Relaxed structures: P21/m TaS3(10-2) on Pm-3m HfRu(100)

1 cell of TaS3(10-2) on 6 of HfRu(100), with [010] along [010]; the film is strained by −3.8% and −4.8% in the plane and +3.4% along its normal. The learned potential PET-MAD placed the film on the substrate, for up to three pairs of terminations. DFT then relaxed up to 6 Å on each side of the interface, with the rest of the substrate held and the rest of the film rigid, and the same atoms of each slab alone.

The interface (24 Hf, 24 Ru, 36 S and 12 Ta atoms), relaxed in r2SCAN+rVV10:
96
Lattice="3.2194 0 0 0 19.3166 0 0 0 40.32" pbc="T T F"
Ru 1.609 1.605 7.108
Ru 1.609 4.825 7.108
Ru 1.609 8.044 7.108
Ru 1.609 11.264 7.108
Ru 1.609 14.483 7.108
Ru 1.609 17.703 7.108
Hf 0.001 3.216 8.409
Hf 0.001 6.435 8.409
Hf 0.001 9.654 8.409
Hf 0.001 12.874 8.409
Hf 0.001 16.093 8.409
Hf 0.001 19.313 8.409
Ru 1.611 1.608 10.125
Ru 1.611 4.827 10.125
Ru 1.611 8.046 10.125
Ru 1.611 11.266 10.125
Ru 1.611 14.485 10.125
Ru 1.611 17.705 10.125
Hf 0 0 11.663
Hf 0 3.219 11.663
Hf 0 6.439 11.663
Hf 0 9.658 11.663
Hf 0 12.878 11.663
Hf 0 16.097 11.663
Ru 1.608 1.602 13.324
Ru 1.609 4.812 13.301
Ru 1.609 8.028 13.269
Ru 1.608 11.275 13.311
Ru 1.608 14.493 13.321
Ru 1.608 17.715 13.323
Hf 3.217 0.022 14.934
Hf 3.217 3.202 14.902
Hf 3.217 6.409 14.935
Hf 3.217 9.626 14.877
Hf 3.217 12.859 14.906
Hf 3.217 16.101 14.898
Ru 1.606 8.017 16.365
Ru 1.606 4.763 16.519
Ru 1.606 11.233 16.496
Ru 1.606 17.743 16.536
Ru 1.606 1.668 16.615
Ru 1.606 14.46 16.563
Hf 3.214 3.483 18.14
Hf 3.214 12.965 18.123
Hf 3.213 0.012 18.213
Hf 3.212 9.168 18.163
Hf 3.212 16.217 18.178
Hf 1.6 6.429 18.61
S 1.603 11.141 18.99
S 1.6 8.482 20.132
S 1.602 15.943 20.108
S 1.602 0.008 20.206
S 3.209 5.267 20.19
S 3.213 12.904 20.911
Ta 3.211 10.328 20.99
Ta 3.211 17.584 21.153
S 1.596 3.885 22.53
S 3.208 8.317 22.738
S 1.6 10.923 22.741
Ta 1.603 13.606 22.746
S 3.213 15.445 22.83
S 1.601 17.928 22.883
Ta 3.206 5.676 22.964
S 3.205 1.304 23.076
Ta 1.599 9.055 24.548
S 3.212 13.023 24.469
Ta 1.595 2.347 24.607
S 1.597 6.544 24.603
S 3.205 0.505 25.006
S 3.205 4.101 25.201
S 3.209 10.632 25.656
S 1.597 17.08 25.974
S 3.209 8.613 26.437
S 1.6 15.067 26.755
S 1.595 2.332 27.189
S 1.593 5.937 27.46
Ta 3.204 4.068 27.799
Ta 3.208 16.614 27.849
S 3.207 19.132 27.829
S 1.595 12.557 27.94
S 1.594 5.083 29.366
Ta 1.596 0.658 29.541
S 3.209 14.743 29.631
S 1.599 17.284 29.609
Ta 3.208 12.089 29.69
S 3.206 2.526 29.848
S 1.598 10.202 29.791
S 3.204 7.669 30.365
S 3.206 0.083 31.283
S 1.596 12.847 31.425
Ta 1.598 15.417 31.388
Ta 1.596 8.797 31.903
S 3.205 6.887 32.274
S 3.208 16.953 32.525
S 3.207 10.147 32.995
S 3.208 14.945 33.225

The strained slab of P21/m TaS3(10-2) alone (36 S and 12 Ta atoms), relaxed in r2SCAN+rVV10:
48
Lattice="3.2194 0 0 0 19.3166 0 0 0 28" pbc="T T F"
S 1.591 10.641 6.965
S 1.591 15.397 7.214
S 1.592 8.639 7.694
S 1.591 18.695 7.885
Ta 3.201 16.781 8.303
S 3.201 12.749 8.736
Ta 3.201 10.19 8.807
S 1.591 6.237 8.96
S 1.591 17.956 9.805
S 1.59 3.784 10.363
Ta 1.592 13.529 10.441
S 3.201 15.425 10.433
S 3.201 8.337 10.609
S 1.591 10.887 10.565
Ta 3.2 5.655 10.703
S 3.199 1.197 10.85
S 3.201 13.052 12.208
Ta 1.589 2.246 12.403
S 1.591 6.509 12.415
Ta 1.592 9.034 12.369
S 3.199 0.374 12.761
S 3.199 4.007 13.001
S 3.202 10.582 13.453
S 1.589 17.03 13.771
S 3.202 8.563 14.235
S 1.592 15.017 14.552
S 1.588 2.283 14.987
S 1.586 5.887 15.258
Ta 3.197 4.019 15.596
Ta 3.2 16.564 15.647
S 3.2 19.083 15.627
S 1.588 12.508 15.737
S 1.587 5.034 17.164
Ta 1.589 0.609 17.338
S 3.202 14.694 17.429
S 1.591 17.234 17.407
Ta 3.201 12.039 17.488
S 3.199 2.476 17.646
S 1.591 10.152 17.589
S 3.197 7.619 18.163
S 3.198 0.034 19.08
S 1.589 12.798 19.223
Ta 1.591 15.367 19.185
Ta 1.588 8.747 19.7
S 3.198 6.838 20.072
S 3.201 16.904 20.323
S 3.199 10.098 20.793
S 3.2 14.896 21.023

The interface (24 Hf, 24 Ru, 36 S and 12 Ta atoms), relaxed in r2SCAN+rVV10:
96
Lattice="3.2194 0 0 0 19.3166 0 0 0 43.2" pbc="T T F"
Ru 1.609 1.605 7.418
Ru 1.609 4.825 7.418
Ru 1.609 8.044 7.418
Ru 1.609 11.264 7.418
Ru 1.609 14.483 7.418
Ru 1.609 17.703 7.418
Hf 0.001 3.216 8.719
Hf 0.001 6.435 8.719
Hf 0.001 9.654 8.719
Hf 0.001 12.874 8.719
Hf 0.001 16.093 8.719
Hf 0.001 19.313 8.719
Ru 1.611 1.608 10.435
Ru 1.611 4.827 10.435
Ru 1.611 8.046 10.435
Ru 1.611 11.266 10.435
Ru 1.611 14.485 10.435
Ru 1.611 17.705 10.435
Hf 0 0 11.973
Hf 0 3.219 11.973
Hf 0 6.439 11.973
Hf 0 9.658 11.973
Hf 0 12.878 11.973
Hf 0 16.097 11.973
Ru 1.61 1.599 13.632
Ru 1.61 4.819 13.621
Ru 1.61 8.037 13.611
Ru 1.61 11.262 13.614
Ru 1.61 14.48 13.623
Ru 1.61 17.703 13.641
Hf 0 3.225 15.184
Hf 0 6.443 15.23
Hf 0 9.652 15.196
Hf 0 12.852 15.225
Hf 0 16.066 15.204
Hf 0 19.31 15.197
Ru 1.61 4.819 16.849
Ru 1.61 8.032 16.778
Ru 1.61 11.235 16.836
Ru 1.61 14.454 16.847
Ru 1.61 17.701 16.817
Ru 1.61 1.611 16.879
Hf 0 0.045 18.404
Hf 0 3.349 18.388
Hf 0 9.559 18.442
Hf 0 15.909 18.45
Hf 0.001 12.745 18.528
Hf 3.219 6.419 18.601
S 1.61 17.671 19.414
S 1.609 8.04 19.884
S 0.001 11.132 20.549
S 3.218 4.647 20.557
S 0.001 14.421 20.588
Ta 1.608 6.31 21.454
Ta 1.611 12.753 21.492
S 1.613 16.926 22.338
S 3.218 6.915 23.062
Ta 0.003 15.324 23.157
S 0.001 12.816 23.321
S 1.596 4.013 24.581
S 1.613 15.275 24.929
S 1.596 1.968 25.349
S 1.593 8.767 25.34
S 1.593 12.037 26.081
Ta 3.205 3.542 26.418
S 3.203 6.11 26.393
Ta 3.203 10.14 26.444
S 1.595 18.984 26.572
S 1.592 11.25 27.99
S 1.595 16.585 27.968
Ta 1.593 6.841 28.111
S 1.596 4.22 28.189
S 3.206 1.732 28.268
Ta 3.204 18.429 28.343
S 3.204 8.682 28.482
S 3.202 14.015 28.461
S 3.202 6.282 29.869
Ta 1.595 2.465 30.016
Ta 1.593 15.016 30.037
S 1.593 19.25 30.056
S 3.203 13.143 30.359
S 3.204 16.742 30.665
S 3.206 4.042 31.098
S 1.586 10.105 31.545
S 3.204 2.012 31.861
S 1.588 8.169 32.241
S 1.592 14.928 32.625
S 1.59 18.542 32.93
Ta 3.201 16.662 33.278
Ta 3.198 9.684 33.444
S 3.204 12.195 33.407
S 1.591 17.762 34.844
Ta 1.596 13.17 35.069
S 1.591 9.671 35.185
S 3.204 15.051 35.312
S 3.199 12.377 36.662

The strained slab of P21/m TaS3(10-2) alone (36 S and 12 Ta atoms), relaxed in r2SCAN+rVV10:
48
Lattice="3.2194 0 0 0 19.3166 0 0 0 30.24" pbc="T T F"
S 1.585 11.188 6.783
S 1.586 8.515 8.032
S 3.194 13.896 8.153
Ta 3.195 10.381 8.366
S 3.197 5.815 8.473
Ta 1.585 13.885 9.907
Ta 1.586 6.915 10.032
S 1.585 11.383 10.017
S 3.195 5.033 10.386
S 3.195 8.679 10.682
S 3.195 15.43 11.074
S 1.588 2.286 11.46
S 3.194 13.518 11.828
S 1.588 0.266 12.225
S 1.585 6.864 12.646
S 1.585 10.481 12.978
Ta 3.197 1.834 13.305
S 3.196 4.363 13.269
Ta 3.195 8.6 13.287
S 1.587 17.331 13.468
S 1.587 14.922 14.847
S 1.584 9.587 14.87
Ta 1.585 5.179 14.99
S 3.199 0.07 15.148
S 1.589 2.558 15.068
Ta 3.196 16.766 15.222
S 3.195 12.352 15.34
S 3.196 7.02 15.361
S 3.194 4.62 16.749
Ta 1.588 0.802 16.895
Ta 1.586 13.353 16.917
S 1.586 17.588 16.935
S 3.195 11.48 17.239
S 3.196 15.079 17.545
S 3.198 2.379 17.977
S 1.579 8.443 18.424
S 3.197 0.349 18.74
S 1.58 6.507 19.121
S 1.585 13.266 19.504
S 1.582 16.879 19.809
Ta 3.193 15 20.157
Ta 3.191 8.022 20.323
S 3.197 10.532 20.287
S 1.584 16.099 21.724
Ta 1.588 11.507 21.948
S 1.583 8.008 22.065
S 3.197 13.389 22.191
S 3.191 10.715 23.541

The interface (24 Hf, 24 Ru, 36 S and 12 Ta atoms), relaxed in r2SCAN+rVV10:
96
Lattice="3.2194 0 0 0 19.3166 0 0 0 40.32" pbc="T T F"
Hf 0.003 0.003 7.145
Hf 0.003 3.223 7.145
Hf 0.003 6.442 7.145
Hf 0.003 9.661 7.145
Hf 0.003 12.881 7.145
Hf 0.003 16.1 7.145
Ru 1.61 1.608 8.684
Ru 1.61 4.827 8.684
Ru 1.61 8.047 8.684
Ru 1.61 11.266 8.684
Ru 1.61 14.486 8.684
Ru 1.61 17.705 8.684
Hf 0.003 0 10.372
Hf 0.003 3.219 10.372
Hf 0.003 6.439 10.372
Hf 0.003 9.658 10.372
Hf 0.003 12.878 10.372
Hf 0.003 16.097 10.372
Ru 1.61 1.61 11.974
Ru 1.61 4.829 11.974
Ru 1.61 8.049 11.974
Ru 1.61 11.268 11.974
Ru 1.61 14.487 11.974
Ru 1.61 17.707 11.974
Hf 3.219 3.239 13.592
Hf 3.219 6.442 13.632
Hf 3.219 9.639 13.596
Hf 3.219 12.889 13.556
Hf 3.219 19.313 13.59
Hf 3.219 16.101 13.654
Ru 1.609 1.647 15.142
Ru 1.609 11.221 15.118
Ru 1.609 4.876 15.16
Ru 1.609 8.044 15.183
Ru 1.609 14.498 15.175
Ru 1.609 17.685 15.234
Hf 3.219 12.752 16.676
Hf 3.219 0.073 16.772
Hf 3.218 3.279 16.805
Hf 3.219 6.495 16.942
Hf 3.218 9.629 16.859
Hf 3.218 16.081 16.989
Ru 1.609 14.04 18.142
Ru 1.609 4.805 18.206
Ru 1.608 1.659 18.312
Ru 1.609 8.224 18.321
Ru 1.608 11.205 18.426
Ru 1.609 18.105 18.373
S 1.608 15.978 19.292
S 1.607 3.392 20.02
S 1.608 12.905 20.112
S 1.607 0.252 20.186
S 1.607 9.711 20.298
Ta 3.218 14.62 20.82
Ta 3.217 1.861 21.134
S 3.219 17.043 21.475
Ta 3.217 9.54 22.257
S 1.607 7.683 22.429
S 3.218 12.228 22.623
S 1.607 2.457 22.812
S 1.608 14.815 22.766
S 3.215 5.156 23.025
Ta 1.609 17.464 23.26
S 3.218 19.306 23.29
S 1.607 10.238 24.027
Ta 1.608 12.744 24.474
Ta 1.605 6.157 24.612
S 3.215 4.28 24.907
S 3.219 16.658 24.874
S 3.215 7.856 25.277
S 3.218 14.245 25.642
S 1.606 1.375 25.959
S 3.218 12.225 26.423
S 1.609 18.679 26.74
S 1.605 5.944 27.175
S 1.603 9.549 27.446
Ta 3.217 0.91 27.835
S 3.216 3.428 27.815
Ta 3.213 7.681 27.784
S 1.605 16.169 27.925
S 1.604 8.696 29.352
Ta 1.605 4.27 29.526
S 1.608 1.579 29.595
S 3.219 18.356 29.617
Ta 3.217 15.701 29.676
S 3.216 6.138 29.834
S 1.608 13.814 29.777
S 3.213 11.281 30.351
S 3.215 3.696 31.268
S 1.605 16.46 31.411
Ta 1.607 19.029 31.373
Ta 1.605 12.409 31.889
S 3.214 10.5 32.26
S 3.217 1.249 32.511
S 3.216 13.76 32.981
S 3.217 18.558 33.211
